Relaxed surfaces of AgTa3O8 (Ibam)

Miller indices refer to the conventional cell with roughly a = 7.4 Å, b = 10.6 Å, c = 7.0 Å. A slab's termination, or an adsorbate's site, needn't be the most stable one. Unless it was free, the lattice is the bulk crystal's, which may come from another functional.

A (011) slab with OH added as an adsorbate (4 Ag, 1 H, 33 O and 12 Ta atoms, net moment 1 μB), relaxed in r2SCAN with the first 34 atoms held:
50
Lattice="7.2828 0 0 -3.6412 6.3071 0 0 0 25.8268" pbc="T T F"
O 2.605 3.645 6.185
O 0.397 5.514 6.302
O -0.908 3.183 6.749
O -2.351 5.479 6.857
Ag 6.397 0.757 7.149
Ta 4.211 3.72 7.247
Ta 0.829 3.83 7.228
Ta 2.829 0.248 7.541
O 4.12 1.719 7.456
O 1.468 1.685 7.806
O 2.637 4.305 8.428
O 0.211 5.232 8.56
O 0.2 3.094 9.119
O 4.908 3.913 9.123
O 2.327 0.184 9.574
O 6.943 0.23 9.836
Ta 1.006 1.605 10.047
Ag 4.796 1.444 10.188
Ta -0.673 4.536 10.258
Ta 3.141 4.569 10.338
O 2.636 2.703 10.607
O 1.266 4.995 10.852
O -0.413 2.827 11.326
O -2.431 4.559 11.313
O 1.052 1.009 12.001
O -0.571 5.584 12.014
O 3.015 5.147 12.475
O 5.286 1.133 12.719
Ta 1.14 5.574 12.989
Ag 3.126 2.392 13.139
Ta -2.329 5.607 13.068
Ta -0.367 2.23 13.28
O 0.979 3.606 13.491
O -1.688 3.652 13.753
O 0.464 0.761 14.217
O -0.602 6.251 14.164
O 4.233 4.994 14.925
O 1.662 5.863 14.906
O -0.91 2.109 15.454
O 3.644 2.173 15.646
Ta 3.756 0.184 15.993
Ta 5.195 3.57 15.988
Ta 7.05 0.119 16.082
O -0.688 4.85 16.478
O 1.386 0.877 16.746
Ag 2.066 3.028 16.84
O 5.258 0.348 17.144
O 3.44 4.694 17.052
O 5.234 2.935 17.784
H 5.339 1.975 17.905

A (011) slab with OH added as an adsorbate (4 Ag, 1 H, 33 O and 12 Ta atoms, net moment 1 μB), relaxed in r2SCAN with the first 34 atoms held:
50
Lattice="7.2828 0 0 -3.6412 6.3071 0 0 0 25.8268" pbc="T T F"
O 2.605 3.645 6.185
O 0.397 5.514 6.302
O -0.908 3.183 6.749
O -2.351 5.479 6.857
Ag 6.397 0.757 7.149
Ta 4.211 3.72 7.247
Ta 0.829 3.83 7.228
Ta 2.829 0.248 7.541
O 4.12 1.719 7.456
O 1.468 1.685 7.806
O 2.637 4.305 8.428
O 0.211 5.232 8.56
O 0.2 3.094 9.119
O 4.908 3.913 9.123
O 2.327 0.184 9.574
O 6.943 0.23 9.836
Ta 1.006 1.605 10.047
Ag 4.796 1.444 10.188
Ta -0.673 4.536 10.258
Ta 3.141 4.569 10.338
O 2.636 2.703 10.607
O 1.266 4.995 10.852
O -0.413 2.827 11.326
O -2.431 4.559 11.313
O 1.052 1.009 12.001
O -0.571 5.584 12.014
O 3.015 5.147 12.475
O 5.286 1.133 12.719
Ta 1.14 5.574 12.989
Ag 3.126 2.392 13.139
Ta -2.329 5.607 13.068
Ta -0.367 2.23 13.28
O 0.979 3.606 13.491
O -1.688 3.652 13.753
O -0.554 6.178 14.189
O 0.526 0.793 14.267
O 4.111 4.945 14.782
O 1.724 5.814 14.921
O -1.051 2.049 15.342
Ta 5.073 3.568 15.739
O 3.742 2.095 15.992
Ta 0.069 6.276 16.067
Ta 6.98 0.003 16.186
O -0.634 4.496 16.445
O 1.821 0.399 16.545
Ag 1.766 2.498 16.847
O 3.799 4.635 17.037
O 5.223 0.058 17.215
O 0.051 1.425 17.687
H -0.757 1.826 18.024

A (011) slab with OH added as an adsorbate (4 Ag, 1 H, 33 O and 12 Ta atoms, net moment 1 μB), relaxed in r2SCAN with the first 34 atoms held:
50
Lattice="7.2828 0 0 -3.6412 6.3071 0 0 0 25.8268" pbc="T T F"
O 2.605 3.645 6.185
O 0.397 5.514 6.302
O -0.908 3.183 6.749
O -2.351 5.479 6.857
Ag 6.397 0.757 7.149
Ta 4.211 3.72 7.247
Ta 0.829 3.83 7.228
Ta 2.829 0.248 7.541
O 4.12 1.719 7.456
O 1.468 1.685 7.806
O 2.637 4.305 8.428
O 0.211 5.232 8.56
O 0.2 3.094 9.119
O 4.908 3.913 9.123
O 2.327 0.184 9.574
O 6.943 0.23 9.836
Ta 1.006 1.605 10.047
Ag 4.796 1.444 10.188
Ta -0.673 4.536 10.258
Ta 3.141 4.569 10.338
O 2.636 2.703 10.607
O 1.266 4.995 10.852
O -0.413 2.827 11.326
O -2.431 4.559 11.313
O 1.052 1.009 12.001
O -0.571 5.584 12.014
O 3.015 5.147 12.475
O 5.286 1.133 12.719
Ta 1.14 5.574 12.989
Ag 3.126 2.392 13.139
Ta -2.329 5.607 13.068
Ta -0.367 2.23 13.28
O 0.979 3.606 13.491
O -1.688 3.652 13.753
O 0.422 0.763 14.221
O -0.644 6.208 14.183
O 4.066 4.905 14.811
O 1.656 5.926 14.87
O 3.629 2.219 15.151
O -0.81 2.158 15.705
Ta 5.022 3.555 15.927
Ta 7.015 0.004 16.079
Ta 3.64 0.265 16.079
Ag 1.437 2.973 16.147
O -0.671 4.776 16.365
O 1.661 0.747 16.547
O 5.356 0.003 17.135
O 3.987 4.786 17.114
O 4.207 2.171 17.332
H 4.84 1.824 17.977

A (011) slab with OH added as an adsorbate (4 Ag, 1 H, 33 O and 12 Ta atoms, net moment 1 μB), relaxed in r2SCAN with the first 34 atoms held:
50
Lattice="7.2828 0 0 -3.6412 6.3071 0 0 0 25.8268" pbc="T T F"
O 2.605 3.645 6.185
O 0.397 5.514 6.302
O -0.908 3.183 6.749
O -2.351 5.479 6.857
Ag 6.397 0.757 7.149
Ta 4.211 3.72 7.247
Ta 0.829 3.83 7.228
Ta 2.829 0.248 7.541
O 4.12 1.719 7.456
O 1.468 1.685 7.806
O 2.637 4.305 8.428
O 0.211 5.232 8.56
O 0.2 3.094 9.119
O 4.908 3.913 9.123
O 2.327 0.184 9.574
O 6.943 0.23 9.836
Ta 1.006 1.605 10.047
Ag 4.796 1.444 10.188
Ta -0.673 4.536 10.258
Ta 3.141 4.569 10.338
O 2.636 2.703 10.607
O 1.266 4.995 10.852
O -0.413 2.827 11.326
O -2.431 4.559 11.313
O 1.052 1.009 12.001
O -0.571 5.584 12.014
O 3.015 5.147 12.475
O 5.286 1.133 12.719
Ta 1.14 5.574 12.989
Ag 3.126 2.392 13.139
Ta -2.329 5.607 13.068
Ta -0.367 2.23 13.28
O 0.979 3.606 13.491
O -1.688 3.652 13.753
O 0.458 0.754 14.219
O -0.619 6.241 14.202
O 4.106 4.932 14.797
O 1.649 5.843 14.894
O -0.916 2.088 15.493
Ta 5.139 3.583 15.783
O 3.771 2.078 15.945
Ta 7.083 0.037 16.101
Ta 3.768 0.083 16.06
O -0.736 4.712 16.452
O 1.452 0.684 16.685
O 3.809 4.546 17.031
O 5.331 0.135 17.166
Ag 2.205 2.892 17.233
O 0.887 3.389 18.64
H 1.016 4.311 18.892

A (011) slab (4 Ag, 32 O and 12 Ta atoms), relaxed in r2SCAN with the first 34 atoms held:
48
Lattice="7.2828 0 0 -3.6412 6.3071 0 0 0 25.8268" pbc="T T F"
O 2.605 3.645 6.185
O 0.397 5.514 6.302
O -0.908 3.183 6.749
O -2.351 5.479 6.857
Ag 6.397 0.757 7.149
Ta 4.211 3.72 7.247
Ta 0.829 3.83 7.228
Ta 2.829 0.248 7.541
O 4.12 1.719 7.456
O 1.468 1.685 7.806
O 2.637 4.305 8.428
O 0.211 5.232 8.56
O 0.2 3.094 9.119
O 4.908 3.913 9.123
O 2.327 0.184 9.574
O 6.943 0.23 9.836
Ta 1.006 1.605 10.047
Ag 4.796 1.444 10.188
Ta -0.673 4.536 10.258
Ta 3.141 4.569 10.338
O 2.636 2.703 10.607
O 1.266 4.995 10.852
O -0.413 2.827 11.326
O -2.431 4.559 11.313
O 1.052 1.009 12.001
O -0.571 5.584 12.014
O 3.015 5.147 12.475
O 5.286 1.133 12.719
Ta 1.14 5.574 12.989
Ag 3.126 2.392 13.139
Ta -2.329 5.607 13.068
Ta -0.367 2.23 13.28
O 0.979 3.606 13.491
O -1.688 3.652 13.753
O 0.44 0.742 14.208
O -0.628 6.229 14.204
O 4.069 4.911 14.767
O 1.643 5.838 14.898
O -0.829 2.15 15.521
Ta 5.092 3.589 15.786
O 3.801 2.116 15.871
Ta 7.094 0.007 16.099
Ta 3.712 0.115 16.079
Ag 1.526 3.079 16.177
O -0.653 4.664 16.469
O 1.545 0.654 16.579
O 3.884 4.63 17.025
O 5.318 0.191 17.141

A (011) slab with OH added as an adsorbate (4 Ag, 1 H, 33 O and 12 Ta atoms, net moment 1 μB), relaxed in HSE06+D4 with the first 34 atoms held:
50
Lattice="7.2828 0 0 -3.6412 6.3071 0 0 0 25.8268" pbc="T T F"
O 2.605 3.645 6.185
O 0.397 5.514 6.302
O -0.908 3.183 6.749
O -2.351 5.479 6.857
Ag 6.397 0.757 7.149
Ta 4.211 3.72 7.247
Ta 0.829 3.83 7.228
Ta 2.829 0.248 7.541
O 4.12 1.719 7.456
O 1.468 1.685 7.806
O 2.637 4.305 8.428
O 0.211 5.232 8.56
O 0.2 3.094 9.119
O 4.908 3.913 9.123
O 2.327 0.184 9.574
O 6.943 0.23 9.836
Ta 1.006 1.605 10.047
Ag 4.796 1.444 10.188
Ta -0.673 4.536 10.258
Ta 3.141 4.569 10.338
O 2.636 2.703 10.607
O 1.266 4.995 10.852
O -0.413 2.827 11.326
O -2.431 4.559 11.313
O 1.052 1.009 12.001
O -0.571 5.584 12.014
O 3.015 5.147 12.475
O 5.286 1.133 12.719
Ta 1.14 5.574 12.989
Ag 3.126 2.392 13.139
Ta -2.329 5.607 13.068
Ta -0.367 2.23 13.28
O 0.979 3.606 13.491
O -1.688 3.652 13.753
O -0.544 6.176 14.177
O 0.52 0.785 14.256
O 4.12 4.943 14.769
O 1.731 5.815 14.907
O -1.036 2.056 15.322
Ta 5.088 3.574 15.724
O 3.755 2.089 15.983
Ta 0.087 6.288 16.044
Ta 3.347 6.305 16.158
O -0.637 4.517 16.415
O 1.835 0.404 16.519
Ag 1.786 2.473 16.832
O 3.819 4.64 17.006
O 5.235 0.05 17.186
O 0.069 1.404 17.652
H -0.728 1.792 18.018

A (011) slab (4 Ag, 32 O and 12 Ta atoms), relaxed in HSE06+D4 with the first 34 atoms held:
48
Lattice="7.2828 0 0 -3.6412 6.3071 0 0 0 25.8268" pbc="T T F"
O 2.605 3.645 6.185
O 0.397 5.514 6.302
O -0.908 3.183 6.749
O -2.351 5.479 6.857
Ag 6.397 0.757 7.149
Ta 4.211 3.72 7.247
Ta 0.829 3.83 7.228
Ta 2.829 0.248 7.541
O 4.12 1.719 7.456
O 1.468 1.685 7.806
O 2.637 4.305 8.428
O 0.211 5.232 8.56
O 0.2 3.094 9.119
O 4.908 3.913 9.123
O 2.327 0.184 9.574
O 6.943 0.23 9.836
Ta 1.006 1.605 10.047
Ag 4.796 1.444 10.188
Ta -0.673 4.536 10.258
Ta 3.141 4.569 10.338
O 2.636 2.703 10.607
O 1.266 4.995 10.852
O -0.413 2.827 11.326
O -2.431 4.559 11.313
O 1.052 1.009 12.001
O -0.571 5.584 12.014
O 3.015 5.147 12.475
O 5.286 1.133 12.719
Ta 1.14 5.574 12.989
Ag 3.126 2.392 13.139
Ta -2.329 5.607 13.068
Ta -0.367 2.23 13.28
O 0.979 3.606 13.491
O -1.688 3.652 13.753
O 0.434 0.736 14.196
O -0.622 6.223 14.194
O 4.075 4.912 14.752
O 1.644 5.84 14.885
O -0.827 2.15 15.493
Ta 5.098 3.589 15.765
O 3.819 2.112 15.858
Ta 7.096 0.003 16.076
Ta 3.716 0.116 16.057
Ag 1.52 3.068 16.212
O -0.655 4.671 16.445
O 1.543 0.65 16.553
O 3.889 4.63 16.994
O 5.319 0.183 17.114
